Relaxed structures from a DFT study of a (100) superlattice of rutile TiO2 and HfO2; 5 and 1 cation planes in turn, stress-free

They can include metastable forms, forms that only their symmetry keeps from distorting, and reference structures, such as a clean host or a free molecule. Many lattices were held, and may come from another functional. Learned potentials proposed many of the starting structures, and made any amorphous part.

A crystal, started in the rutile structure (2 Hf, 24 O and 10 Ti atoms), loosely relaxed in PBEsol with the lattice free:
36
Lattice="-0.0047 4.6258 -0.0017 0.0014 -0.0022 6.001 13.8938 -0.014 0.0032" pbc="T T T"
Ti 4.614 4.59 0.03
Ti 9.144 4.587 0.046
O 13.097 0.842 1.443
O 3.719 0.85 1.443
O 8.259 0.879 1.439
Ti 2.353 2.277 1.361
Hf 11.566 2.271 1.443
O 0.977 3.677 1.443
O 5.516 3.701 1.439
O 10.034 3.698 1.443
Ti 6.882 2.279 1.543
Ti 0.089 4.596 2.841
O 10.592 1.288 2.942
O 1.459 1.377 2.943
O 5.983 1.387 2.942
O 3.251 3.162 2.94
O 7.777 3.178 2.941
O 12.54 3.252 2.945
Ti 4.615 4.589 3.03
Ti 9.144 4.586 3.047
O 3.72 0.849 4.444
O 13.097 0.841 4.443
O 8.26 0.878 4.44
Ti 2.354 2.276 4.361
Hf 11.566 2.27 4.444
O 0.978 3.676 4.443
O 5.517 3.7 4.439
O 10.035 3.697 4.444
Ti 6.882 2.277 4.544
Ti 0.09 4.595 5.842
O 10.593 1.286 5.943
O 1.46 1.376 5.943
O 5.984 1.386 5.942
O 3.252 3.161 5.941
O 7.778 3.177 5.942
O 12.541 3.251 5.945

A crystal, started in the rutile structure (HfTi5O12), relaxed in PBEsol with the lattice free:
{"group": "P2", "cell": {"a": 4.627, "b": 3.003, "c": 13.897, "beta": 90.12}, "sites": [["Hf", "1c", 0.5, 0.5037, 0], ["O", "2e", 0.1914, 0.5045, 0.11], ["O", "2e", 0.1923, 0.5061, 0.4351], ["O", "2e", 0.1987, 0.5065, 0.762], ["O", "2e", 0.2877, 0.0051, 0.9299], ["O", "2e", 0.3043, 0.0057, 0.2724], ["O", "2e", 0.3078, 0.0057, 0.5982], ["Ti", "1b", 0, 0.9675, 0.5], ["Ti", "2e", 0.0003, 0.968, 0.826], ["Ti", "2e", 0.4994, 0.4684, 0.3369]]}

A crystal, started in the rutile structure (HfTi5O12), relaxed in r2SCAN+rVV10 with the lattice free:
{"group": "P2", "cell": {"a": 4.616, "b": 3.006, "c": 13.869, "beta": 90.1}, "sites": [["Hf", "1c", 0.5, 0.4997, 0], ["O", "2e", 0.1916, 0.5001, 0.1102], ["O", "2e", 0.1917, 0.5007, 0.4353], ["O", "2e", 0.1981, 0.5008, 0.7621], ["O", "2e", 0.2874, 0.0004, 0.9299], ["O", "2e", 0.305, 0.0005, 0.2726], ["O", "2e", 0.3084, 0.0004, 0.5984], ["Ti", "1b", 0, 0.9811, 0.5], ["Ti", "2e", 0.0005, 0.9797, 0.1741], ["Ti", "2e", 0.4997, 0.4827, 0.337]]}

A crystal, started in the rutile structure (HfTi5O12), relaxed in LDA with the lattice free:
{"group": "P2/m", "cell": {"a": 4.584, "b": 2.973, "c": 13.773, "beta": 90.03}, "sites": [["Hf", "1d", 0.5, 0, 0], ["O", "2m", 0.1916, 0, 0.4352], ["O", "2m", 0.1927, 0, 0.1107], ["O", "2m", 0.1972, 0, 0.7618], ["O", "2n", 0.2853, 0.5, 0.9297], ["O", "2n", 0.3058, 0.5, 0.2729], ["O", "2n", 0.3083, 0.5, 0.5981], ["Ti", "1f", 0, 0.5, 0.5], ["Ti", "2m", 0.4998, 0, 0.6628], ["Ti", "2n", 0.0016, 0.5, 0.1746]]}
